Relaxed structures: amorphous Ge34As23S43

A learned potential made each cell by melting and quenching, and DFT then relaxed it at 0 K.

A cell of the glass, with its volume free (As22Ge33S42), relaxed in r2SCAN+rVV10:
97
Lattice="13.3565 0 0 0 13.3565 0 0 0 13.3565" pbc="T T T"
As 9.678 13.209 0.044
As 2.861 6.636 0.143
S 0.514 9.443 0.171
S 5.712 8.69 0.5
S 3.815 11.795 0.602
S 11.937 5.682 0.666
S 0.858 3.247 0.84
Ge 6.155 11.528 0.873
S 6.332 0.66 0.953
S 10.89 1.508 1.065
S 0.823 13.09 1.092
As 5.94 5.162 1.214
S 8.675 6.988 1.327
Ge 9.31 3.028 1.589
As 10.78 9.291 1.63
Ge 3.932 0.77 1.706
Ge 2.247 4.812 1.691
Ge 0.591 10.958 1.832
Ge 10.144 5.392 1.917
Ge 8.431 10.753 2.057
As 5.082 7.297 2.191
Ge 12.526 7.44 2.226
As 4.325 3.705 2.354
S 11.924 10.917 2.725
Ge 7.085 0.66 3.085
Ge 7.333 7.572 3.15
S 2.386 10.584 3.119
S 7.919 2.733 3.366
S 8.757 12.67 3.483
As 1.338 5.97 3.683
S 10.973 6.257 3.862
S 7.715 9.604 3.897
S 2.226 1.978 3.966
S 5.075 13.292 4.023
S 12.035 2.79 4.302
As 4.616 4.958 4.471
Ge 12.708 4.914 4.605
S 7.751 6.252 4.912
S 3.458 7.955 5.027
Ge 1.849 9.477 4.982
S 0 12.841 5.035
Ge 0.383 1.678 5.296
S 13.163 8.698 5.318
Ge 3.846 1.437 5.44
As 5.702 3.073 5.564
As 2.438 4.722 5.59
S 10.17 10.613 6.256
S 2.591 10.607 6.735
S 10.206 0.744 6.814
S 12.596 5.424 6.775
Ge 7.851 7.452 6.83
As 2.877 6.819 6.886
Ge 1.206 12.336 6.886
S 9.294 4.16 7.048
S 6.04 8.783 6.967
As 8.771 12.278 7.044
Ge 0.377 7.389 7.156
As 10.008 8.766 7.496
As 2.716 0.744 7.635
As 0.87 2.333 7.586
As 5.537 3.72 7.92
Ge 7.546 5.219 7.987
Ge 9.105 2.263 8.189
As 6.718 1.57 8.261
S 13.026 11.927 8.416
Ge 12.299 0.729 8.671
S 5.342 11.546 8.798
Ge 6.328 9.526 9.059
S 9.11 11.993 9.268
Ge 12.744 8.471 9.38
Ge 8.766 9.774 9.412
S 11.635 6.488 9.9
As 10.403 2.543 10.247
S 7.517 5.249 10.237
S 5.028 8.226 10.374
S 1.526 7.892 10.474
As 6.456 1.547 10.675
S 1.869 4.333 10.682
Ge 5.735 12.554 10.76
S 1.767 11.779 11.069
Ge 9.478 4.678 11.291
S 13.347 1.438 11.368
S 9.109 9.024 11.44
Ge 8.751 1.447 11.663
As 11.245 11.991 11.742
Ge 0.862 6.109 11.926
Ge 10.665 7.079 11.885
Ge 3.581 12.77 11.945
As 6.319 7.353 12.042
S 6.965 11.291 12.083
Ge 1.607 2.749 12.168
Ge 2.537 9.233 12.174
Ge 0.105 12.781 12.345
S 3.59 1.661 12.351
As 4.713 5.441 12.434
Ge 11.511 9.537 12.519
S 8.112 3.298 13.011

A cell of the glass, with its volume free (As24Ge35S44), relaxed in r2SCAN+rVV10:
103
Lattice="13.7475 0 0 0 13.7475 0 0 0 13.7475" pbc="T T T"
S 9.624 0.388 0.036
Ge 11.716 1.189 0.007
S 1.222 1.995 0.057
S 3.772 6.821 0.191
S 7.487 7.41 0.206
As 4.73 12.379 0.31
S 6.779 4.375 0.785
Ge 9.957 12.051 0.872
Ge 3.045 4.938 1.103
As 0.932 8.853 1.114
S 2.8 13.075 1.111
Ge 8.104 9.318 1.198
As 11.105 4.718 1.31
S 0.891 5.284 1.72
Ge 7.053 1.456 1.774
Ge 0.429 3.11 1.807
Ge 8.697 4.316 2.011
As 11.826 2.48 2.129
S 10.022 9.013 2.235
As 3.09 9.383 2.169
As 13.065 10.21 2.401
Ge 5.773 11.807 2.495
S 6.481 9.666 2.739
S 4.99 1.597 2.816
Ge 2.459 11.656 2.861
Ge 4.036 3.555 3.009
S 8.571 2.435 3.173
As 0.146 12.336 3.196
S 7.392 13.237 3.212
Ge 9.483 12.057 3.334
S 8.391 6.041 3.447
S 2.03 2.318 3.483
S 4.287 12.069 4.139
S 10.81 13.533 4.318
Ge 12.893 8.584 4.423
Ge 9.247 9.729 4.379
S 11.161 4.301 4.721
S 3.582 7.567 4.767
As 4.836 4.511 5.172
Ge 5.841 7.124 5.154
S 0.788 5.239 5.364
Ge 9.227 5.226 5.374
S 11.392 10.122 5.386
Ge 12.488 12.284 5.388
S 13.242 1.723 5.485
Ge 1.229 3.076 5.483
S 1.062 9.591 5.484
Ge 2.889 5.834 5.919
S 7.873 3.83 6.412
S 5.534 0.753 6.46
Ge 11.729 3.04 6.457
S 2.131 12.83 6.636
Ge 4.599 2.733 6.851
S 9.634 6.658 6.967
As 5.399 10.819 6.956
S 10.138 1.6 7.185
S 2.405 2.559 7.293
As 7.656 11.744 7.381
S 6.097 6.943 7.503
S 8.664 9.714 7.506
Ge 4.243 12.929 7.49
Ge 0.713 9.415 7.622
S 2.66 6.121 8.145
S 13.433 7.534 8.212
S 12.207 4.07 8.326
Ge 8.158 5.309 8.276
S 13.139 11.037 8.418
Ge 0.846 12.75 8.473
As 11.277 0.167 8.829
S 5.35 3.525 8.808
Ge 4.739 5.703 8.757
Ge 10.011 3.389 8.924
S 13.407 0.845 8.979
As 5.072 9.655 9.101
As 2.63 9.952 9.335
Ge 8.949 9.826 9.723
As 7.848 12.095 9.884
As 4.305 13.371 9.904
Ge 13.228 7.907 10.448
As 2.234 12.185 10.413
S 7.744 8.113 10.507
As 10.192 1.521 10.613
As 5.632 11.432 10.708
Ge 11.239 9.49 10.767
S 5.033 6.272 10.893
As 1.485 4.772 11.213
Ge 1.712 8.73 11.273
S 11.593 11.635 11.298
S 9.469 5.252 11.575
As 12.168 2.425 11.689
Ge 2.987 6.623 11.767
Ge 8.922 7.351 12.239
S 4.559 2.376 12.329
As 13.379 6.162 12.302
Ge 11.395 4.601 12.577
S 10.744 8.489 12.775
Ge 2.724 3.455 12.988
Ge 6.803 2.557 13.059
As 1.658 10.419 13.069
As 12.077 11.295 13.541
S 8.163 11.077 13.573
As 4.05 9.982 13.706
S 13.182 13.224 13.716

A cell of the glass, with its volume free (As22Ge33S42), relaxed in r2SCAN+rVV10:
97
Lattice="13.3695 0 0 0 13.3695 0 0 0 13.3695" pbc="T T T"
S 1.232 0.784 0.012
Ge 10.597 4.347 0.117
As 1.751 8.488 0.054
As 4.03 9.459 0.32
As 0.854 10.809 0.367
As 3.104 11.865 0.43
As 6.081 12.682 0.763
S 4.345 2.121 1.224
S 11.344 2.377 1.168
As 7.511 4.159 1.35
As 9.627 8.437 1.543
S 6.049 7.69 1.951
Ge 1.317 0.655 2.237
As 11.307 10.053 2.338
Ge 6.274 2.225 2.367
As 8.91 10.603 2.503
S 1.704 2.816 2.644
As 7.546 0.101 2.695
S 2.978 12.605 2.666
S 3.215 5.642 2.841
S 13.122 6.84 2.779
S 12.659 13.354 2.881
Ge 10.101 4.61 2.988
Ge 6.806 5.902 3.004
S 2.695 9.176 3.177
S 5.397 10.83 3.171
Ge 1.797 7.197 3.588
Ge 4.89 8.719 3.603
Ge 12.382 5.121 4.115
S 8.871 6.238 4.186
S 5.556 2.745 4.447
S 9.417 2.8 4.356
Ge 0.993 3.618 4.581
As 11.889 9.279 4.635
Ge 6.55 12.044 4.677
As 8.271 10.201 4.918
Ge 3.011 5.041 5.074
Ge 5.437 5.708 5.109
Ge 12.897 13.29 5.089
S 0.873 11.523 5.231
Ge 7.55 2.945 5.504
Ge 10.334 7.566 5.588
S 5.462 7.929 5.607
Ge 10.452 10.941 5.72
S 1.937 6.911 5.786
S 10.793 13.154 5.753
Ge 0.75 1.789 6.084
S 11.71 5.88 6.134
Ge 4.678 12.3 6.644
S 7.594 1.106 6.748
Ge 2.866 0.719 6.816
S 6.741 4.691 6.81
S 3.523 10.344 6.996
Ge 1.458 11.234 7.39
S 3.93 2.474 7.716
S 10.651 10.448 7.923
S 13.189 2.512 7.972
Ge 9.602 7.719 7.997
S 9.756 3.688 8.126
As 0.561 4.654 8.214
S 13.274 8.018 8.23
Ge 8.446 5.508 8.275
Ge 12.861 10.159 8.524
S 1.725 13.11 8.535
Ge 8.465 1.956 8.635
S 5.57 12.63 8.739
S 7.705 8.639 8.843
S 3.531 6.163 9.201
Ge 5.056 1.359 9.288
S 9.589 0.29 9.502
Ge 11.579 7.348 9.552
S 6.745 2.721 9.824
As 12.211 4.982 10.009
As 2.321 4.411 10.057
Ge 7.274 6.811 10.168
As 12.281 10.929 10.758
Ge 4.837 7.004 10.887
S 12.393 1.549 11.03
As 1.962 8.908 10.963
S 3.88 1.336 11.193
As 4.357 9.452 11.199
As 0.707 5.75 11.435
As 1.265 11.266 11.352
Ge 10.235 1.108 11.525
Ge 8.52 11.378 11.597
As 11.906 8.645 11.654
S 9.368 3.164 11.819
S 8.619 6.972 11.993
Ge 9.557 9.077 12.427
As 6.332 4.526 12.509
Ge 5.378 2.228 12.617
S 4.425 5.72 12.713
S 7.151 0.875 12.839
S 10.034 12.743 12.917
Ge 12.975 2.272 13.049
S 0.193 4.463 13.236
S 7.001 10.845 13.334

A cell of the glass, with its volume free (As24Ge35S44), relaxed in r2SCAN+rVV10:
103
Lattice="13.706 0 0 0 13.706 0 0 0 13.706" pbc="T T T"
Ge 6.523 6.077 0.018
S 11.657 2.846 0.375
Ge 2.385 13.533 0.508
S 6.976 12.194 0.84
S 10.339 10.284 1.151
Ge 1.939 9.981 1.372
S 0.925 11.908 1.483
S 6.355 1.924 1.603
As 2.801 4.287 1.644
Ge 10.318 6.34 1.637
As 13.395 2.603 1.838
As 0.417 5.007 1.847
Ge 9.194 12.256 1.956
As 5.893 5.441 2.33
S 0.658 8.442 2.421
S 3.951 9.966 2.402
Ge 6.134 13.518 2.382
As 3.686 6.45 2.56
S 8.687 7.863 2.741
S 3.836 13.55 2.654
S 9.499 4.45 2.776
Ge 5.548 3.189 3.248
S 8.348 10.973 3.79
As 3.169 3.23 3.901
Ge 7.3 6.595 3.934
Ge 3.569 11.613 3.863
S 11.776 6.932 4.093
As 12.811 3.15 4.263
S 0.115 13.144 4.26
Ge 11.032 4.858 4.368
As 13.618 9.385 4.365
Ge 10.159 8.792 4.478
Ge 6.993 12.522 4.528
As 11.074 1.513 4.782
S 5.923 8.152 4.823
As 3.593 5.536 4.904
Ge 1.333 11.368 4.9
S 7.027 2.911 4.964
S 1.346 5.737 5.143
Ge 7.801 4.934 5.723
As 5.089 11.748 5.818
Ge 12.465 13.587 5.95
S 8.028 0.078 6.057
Ge 0.793 7.749 6.091
S 4.482 0.193 6.202
S 11.017 11.927 6.262
S 9.114 7.883 6.458
As 10.088 4.816 6.644
S 1.457 2.036 6.756
Ge 6.893 7.755 6.802
Ge 6.329 1.319 7.004
As 10.297 2.364 6.963
Ge 0.145 3.965 7.065
S 2.68 8.419 7.121
S 1.462 11.799 7.137
S 6.396 5.612 7.311
As 12.685 6.852 7.542
Ge 13.653 0.829 7.885
Ge 9.925 12.683 8.095
As 11.693 9.047 8.203
S 5.95 9.002 8.318
S 8.221 11.266 8.272
S 12.126 2.567 8.394
Ge 1.716 9.95 8.447
S 3.866 3.884 9.045
Ge 1.629 4.298 9.182
As 8.858 0.996 9.483
S 3.265 0.317 9.624
S 8.588 6.813 9.743
S 11.532 12.45 9.681
As 7.791 3.26 9.948
As 13.461 6.979 9.921
As 13.476 9.445 9.894
S 3.363 10.47 9.901
Ge 10.088 8.432 10.011
Ge 1.086 0.506 10.139
S 1.886 6.374 10.082
Ge 6.586 7.881 10.247
Ge 8.852 10.476 10.254
Ge 4.068 2.214 10.533
As 7.218 13.483 10.919
Ge 0.907 2.802 11.097
S 11.154 4.776 11.142
As 10.582 1.346 11.199
S 7.099 9.816 11.435
As 6.336 2.011 11.552
Ge 10.372 11.827 11.589
S 0.591 12.51 11.574
Ge 4.507 7.119 11.682
Ge 2.441 11.197 11.821
As 9.415 3.441 11.854
S 5.429 4.961 12.201
S 10.838 8.326 12.205
S 2.788 2.708 12.321
Ge 12.784 3.891 12.446
As 9.076 13.671 12.611
S 1.938 9.272 12.937
S 3.96 12.249 12.988
Ge 11.911 10.39 13.07
S 0.153 5.631 13.396
S 8.699 6.152 13.415
Ge 8.699 8.797 13.458
S 5.534 8.036 13.671

A cell of the glass, with its volume free (As22Ge33S42), relaxed in r2SCAN+rVV10:
97
Lattice="13.5037 0 0 0 13.5037 0 0 0 13.5037" pbc="T T T"
Ge 0.969 6.476 0.023
S 10.877 9.849 0.316
Ge 10.089 7.777 0.589
S 5.291 11.011 0.882
S 11.659 2.662 1.092
As 12.164 6.559 1.072
S 8.952 4.794 1.506
Ge 7.519 10.506 1.513
Ge 4.518 1.718 1.575
S 2.265 2.042 1.8
As 9.45 2.591 1.751
As 2.904 8.567 1.808
S 5.762 3.584 1.865
S 0.976 9.885 1.935
S 2.074 6.442 1.977
Ge 1.695 12.056 2.112
S 8.582 12.534 2.056
Ge 4.13 11.91 2.537
S 9.175 7.881 2.641
S 11.93 13.267 2.622
S 5.707 7.702 2.726
S 5.145 0.34 3.216
Ge 9.736 5.814 3.423
As 12.186 6.31 3.522
As 13.254 4.06 3.71
Ge 6.473 9.595 3.667
Ge 11.478 11.316 3.68
Ge 0.428 0.117 3.759
Ge 3.153 8.479 4.249
As 11.251 2.662 4.364
S 4.386 10.579 4.497
Ge 6.212 6.535 4.713
S 1.015 8.443 5.007
S 0.108 11.556 5.065
Ge 9.469 4.151 5.291
S 7.616 2.878 5.448
S 4.044 6.973 5.575
As 1.253 4.292 5.694
Ge 9.403 7.996 5.742
S 7.094 8.645 5.673
S 10.363 12.319 5.828
S 11.773 1.926 6.395
Ge 0.994 6.691 6.416
S 12.233 6.852 6.706
Ge 9.98 10.271 6.929
Ge 12.452 12.263 6.871
As 2.71 0.008 7.053
S 6.531 11.609 7.122
Ge 13.053 3.526 7.312
As 2.596 11.063 7.495
Ge 6.947 3.099 7.621
Ge 9.743 5 7.577
S 8.667 6.933 7.712
S 5.375 4.626 7.758
S 11.962 10.411 8.06
Ge 0.559 0.27 8.268
As 2.254 7.69 8.299
S 6.351 1.116 8.495
As 11.986 5.431 8.456
Ge 4.871 10.983 8.47
Ge 8.23 11.062 8.495
S 8.731 3.528 8.914
Ge 4.183 0.68 9.003
S 0.053 2.287 9.103
S 5.238 8.919 9.261
As 0.136 8.143 9.457
As 7.427 9.059 9.763
As 8.944 12.973 9.908
S 3.365 2.578 9.978
Ge 4.771 4.857 10.003
Ge 2.226 11.257 9.987
As 1.558 6.189 10.115
S 0.734 12.914 10.316
As 4.466 12.273 10.537
S 10.622 8.089 10.669
As 11.035 11.989 10.785
Ge 6.938 6.285 11.06
As 0.972 9.556 11.332
S 6.632 3.857 11.429
S 10.402 4.643 11.665
Ge 10.027 9.971 11.745
As 7.407 12.483 11.747
Ge 9.35 6.644 11.907
As 2.496 7.666 11.913
As 7.577 10.032 12.033
Ge 3.187 2.218 12.21
S 0.437 4.428 12.68
S 11.133 13.043 12.762
S 3.38 4.37 12.855
S 4.94 1.057 12.986
S 6.064 6.667 13.215
Ge 5.556 4.532 13.323
As 1.215 1.289 13.44
S 8.47 1.929 13.364
Ge 11.799 4.499 13.377
S 1.78 12.611 13.403
Ge 8.986 13.23 13.482

A cell of the glass, with its volume free (As24Ge35S44), relaxed in r2SCAN+rVV10:
103
Lattice="13.5439 0 0 0 13.5439 0 0 0 13.5439" pbc="T T T"
Ge 0.53 8.088 0.004
S 11.928 2.587 0.189
As 8.603 7.106 0.208
S 3.535 9.226 0.296
As 7.397 9.253 0.437
S 13.487 10.201 0.503
As 1.539 4.459 0.642
S 8.091 3.466 0.691
S 1.162 0.332 0.814
S 6.165 0.383 1.013
S 5.276 6.108 1.015
As 3.667 3.254 1.278
Ge 10.126 3.025 1.515
Ge 12.576 0.495 1.579
S 9.898 11.781 1.551
Ge 1.641 6.647 1.794
Ge 10.305 9.564 1.854
Ge 7.475 1.785 2.066
Ge 2.473 1.408 2.35
S 11.055 4.696 2.616
S 9.572 1.232 2.689
Ge 3.924 6.801 2.675
Ge 13.309 11.016 2.739
As 8.076 8.815 2.752
As 3.652 12.858 2.932
S 7.144 12.028 3.128
S 4.706 8.849 3.222
S 7.47 4.966 3.642
S 1.369 9.55 3.618
S 0.493 6.147 3.801
S 11.53 9.602 3.785
S 6.402 2.017 4.068
Ge 5.678 13.443 4.182
As 1.117 2.261 4.288
Ge 9.584 4.703 4.319
S 4.104 5.23 4.303
Ge 7.747 6.991 4.502
As 7.511 10.388 4.575
Ge 1.991 4.58 4.75
As 2.206 12.516 4.878
S 9.867 6.767 5.189
Ge 0.705 8.12 5.156
Ge 5.227 9.238 5.342
As 12.231 13.016 5.343
Ge 9.951 10.302 5.452
S 9.841 3.065 5.726
S 10.037 12.522 5.745
As 2.598 1.128 6.013
Ge 12.065 3.776 6.116
Ge 4.011 11.332 6.154
S 2.589 7.935 6.308
S 5.737 12.785 6.344
As 6.215 7.256 6.496
S 12.635 7.671 6.621
As 12.474 1.323 6.929
S 1.513 4.594 6.946
As 13.532 11.69 7.016
Ge 10.995 9.06 7.474
S 5.411 3.184 7.734
As 1.001 0.382 7.829
S 7.449 8.572 7.827
Ge 2.082 6.542 8.042
S 3.126 10.661 8.075
S 8.366 5.208 8.213
S 11.926 4.495 8.353
Ge 9.277 7.305 8.441
Ge 6.171 1.177 8.681
S 9.322 1.689 8.677
Ge 11.175 0.39 8.8
Ge 11.588 11.324 8.777
S 4.091 6.29 8.946
Ge 9.958 3.826 9.044
S 3.921 0.6 9.192
Ge 4.19 4.021 9.38
As 1.841 3.048 9.553
As 0.355 7.056 9.743
Ge 3.964 11.994 9.687
S 6.058 11.333 9.955
S 9.56 11.066 10.058
S 12.845 10.577 10.519
S 12.438 1.095 10.588
S 9.534 7.484 10.627
As 0.543 4.79 10.803
As 7.004 2.169 10.954
S 10.077 3.985 11.31
S 5.887 7.899 11.298
S 2.555 11.535 11.308
As 5.385 3.928 11.519
Ge 7.649 6.28 11.467
As 2.001 7.868 11.546
S 1.839 2.063 11.596
Ge 10.943 10.492 11.697
Ge 10.819 1.953 11.822
As 2.532 5.452 12.112
As 6.212 11.726 12.147
Ge 5.721 0.594 12.255
S 9.438 0.328 12.504
Ge 3.876 2.261 12.538
S 12.207 6.881 13.134
Ge 10.573 8.4 13.155
Ge 3.842 11.575 13.213
As 11.1 12.504 13.324
Ge 5.355 8.077 13.416
